Relaxed crystal structures

Cu5SnO4(BO3)2 (P21/c), relaxed in r2SCAN+U:
{"group": "P2_1/c", "cell": {"a": 6.369, "b": 9.556, "c": 12.185, "beta": 93.67}, "sites": [["Cu", "2a", 0, 0, 0], ["Cu", "2b", 0.5, 0, 0], ["Cu", "4e", 0.0221, -0.0006, 0.2806], ["Cu", "4e", 0.2123, 0.7324, 0.6233], ["Cu", "4e", 0.2564, 0.5188, 1.0002], ["Cu", "4e", 0.4658, 0.5222, 0.2245], ["Sn", "4e", 0.2841, 0.2359, 0.8776], ["B", "4e", 0.1893, 0.7238, 0.3668], ["B", "4e", 0.309, 0.2462, 0.1299], ["O", "4e", 0.021, 0.1051, 0.8553], ["O", "4e", 0.0853, 0.1088, 0.4131], ["O", "4e", 0.1702, 0.6568, 0.2662], ["O", "4e", 0.186, 0.6513, 0.4647], ["O", "4e", 0.2188, 0.6336, 0.8667], ["O", "4e", 0.2861, 0.112, 0.6296], ["O", "4e", 0.318, 0.1722, 0.2271], ["O", "4e", 0.317, 0.1655, 0.037], ["O", "4e", 0.4402, 0.6374, 0.0937], ["O", "4e", 0.506, 0.5817, 0.6441]]}

CuMnVO4 (Cmcm), relaxed in r2SCANh:
{"group": "Cmcm", "cell": {"a": 5.794, "b": 8.708, "c": 6.356}, "sites": [["Cu", "4c", 0, 0.3215, 0.25], ["Mn", "4a", 0, 0, 0], ["V", "4c", 0, 0.6409, 0.25], ["O", "8f", 0, 0.2452, 0.5336], ["O", "8g", 0.2449, 0.523, 0.25]]}

CuInVO5 (P21/c), relaxed in r2SCAN+U:
{"group": "P2_1/c", "cell": {"a": 8.784, "b": 6.17, "c": 15.304, "beta": 106.5}, "sites": [["Cu", "4e", 0.0672, 0.1445, 0.4337], ["Cu", "4e", 0.2865, 0.1129, 0.8364], ["In", "4e", 0.2972, 0.612, 0.8486], ["In", "4e", 0.3755, 0.1204, 0.0451], ["V", "4e", 0.0696, 0.1488, 0.1479], ["V", "4e", 0.3232, 0.6251, 0.1461], ["O", "4e", 0.0281, 0.0788, 0.8504], ["O", "4e", 0.0558, 0.6321, 0.8565], ["O", "4e", 0.1389, 0.1531, 0.0528], ["O", "4e", 0.1497, 0.6146, 0.0628], ["O", "4e", 0.2312, 0.1495, 0.2473], ["O", "4e", 0.2803, 0.6246, 0.2506], ["O", "4e", 0.2862, 0.1678, 0.43], ["O", "4e", 0.3715, 0.6055, 0.4335], ["O", "4e", 0.4179, 0.6409, 0.6407], ["O", "4e", 0.4467, 0.0903, 0.634]]}

Cu8Fe2O5(PO4)4 (C2/m), relaxed in r2SCAN+U:
{"group": "C2/m", "cell": {"a": 15.983, "b": 5.965, "c": 9.584, "beta": 114.37}, "sites": [["Cu", "4i", 0.0306, 0, 0.817], ["Cu", "4i", 0.1301, 0, 0.1334], ["Cu", "8j", 0.1144, 0.2446, 0.4464], ["Fe", "4e", 0.25, 0.25, 0], ["P", "4i", 0.2701, 0, 0.7222], ["P", "4i", 0.4173, 0, 0.2922], ["O", "2a", 0, 0, 0], ["O", "4i", 0.1013, 0, 0.3071], ["O", "4i", 0.1603, 0, 0.9491], ["O", "4i", 0.1696, 0, 0.6011], ["O", "4i", 0.3393, 0, 0.6511], ["O", "4i", 0.3401, 0, 0.1251], ["O", "4i", 0.3741, 0, 0.4121], ["O", "8j", 0.0266, 0.2862, 0.6854], ["O", "8j", 0.2163, 0.2897, 0.1777]]}

Cu8Fe2O5(PO4)4 (C2), relaxed in r2SCAN+U:
{"group": "C2", "cell": {"a": 15.972, "b": 5.963, "c": 9.579, "beta": 114.37}, "sites": [["Cu", "4c", 0.0304, 0, 0.8175], ["Cu", "4c", 0.1289, -0.0044, 0.1317], ["Cu", "4c", 0.1132, 0.2491, 0.4451], ["Cu", "4c", 0.1156, 0.7601, 0.4477], ["Fe", "4c", 0.2483, 0.2557, 0.0001], ["P", "4c", 0.2703, 0.0084, 0.7224], ["P", "4c", 0.4173, 0.0086, 0.292], ["O", "2a", 0, 0.0494, 0], ["O", "4c", 0.1013, 0.0021, 0.3068], ["O", "4c", 0.1601, 0.0031, 0.9488], ["O", "4c", 0.1697, 0.0079, 0.6011], ["O", "4c", 0.3396, 0.0079, 0.6512], ["O", "4c", 0.34, 0.0079, 0.1249], ["O", "4c", 0.3743, 0.0055, 0.4121], ["O", "4c", 0.0255, 0.2974, 0.6865], ["O", "4c", 0.0278, 0.7251, 0.6849], ["O", "4c", 0.2157, 0.2996, 0.1768], ["O", "4c", 0.2165, 0.7205, 0.1786]]}

Na4Cu3FeO8 (R-3m), relaxed in r2SCAN+U:
{"group": "R-3m", "cell": {"a": 5.972, "c": 15.833}, "sites": [["Na", "3a", 0, 0, 0], ["Na", "9e", 0.5, 0, 0], ["Cu", "9d", 0.5, 0, 0.5], ["Fe", "3b", 0, 0, 0.5], ["O", "6c", 0, 0, 0.2328], ["O", "18h", 0.1675, 0.8325, 0.5679]]}

Na4Cu3FeO8 (C2/m), relaxed in r2SCAN+U:
{"group": "C2/m", "cell": {"a": 11.99, "b": 5.576, "c": 5.863, "beta": 117.15}, "sites": [["Na", "4h", 0, 0.2534, 0.5], ["Na", "4i", 0.2521, 0, 0.513], ["Fe", "2a", 0, 0, 0], ["Cu", "2b", 0, 0.5, 0], ["Cu", "4e", 0.25, 0.25, 0], ["O", "8j", 0.091, 0.2369, 0.225], ["O", "4i", 0.3394, 0, 0.2132], ["O", "4i", 0.8543, 0, 0.1866]]}
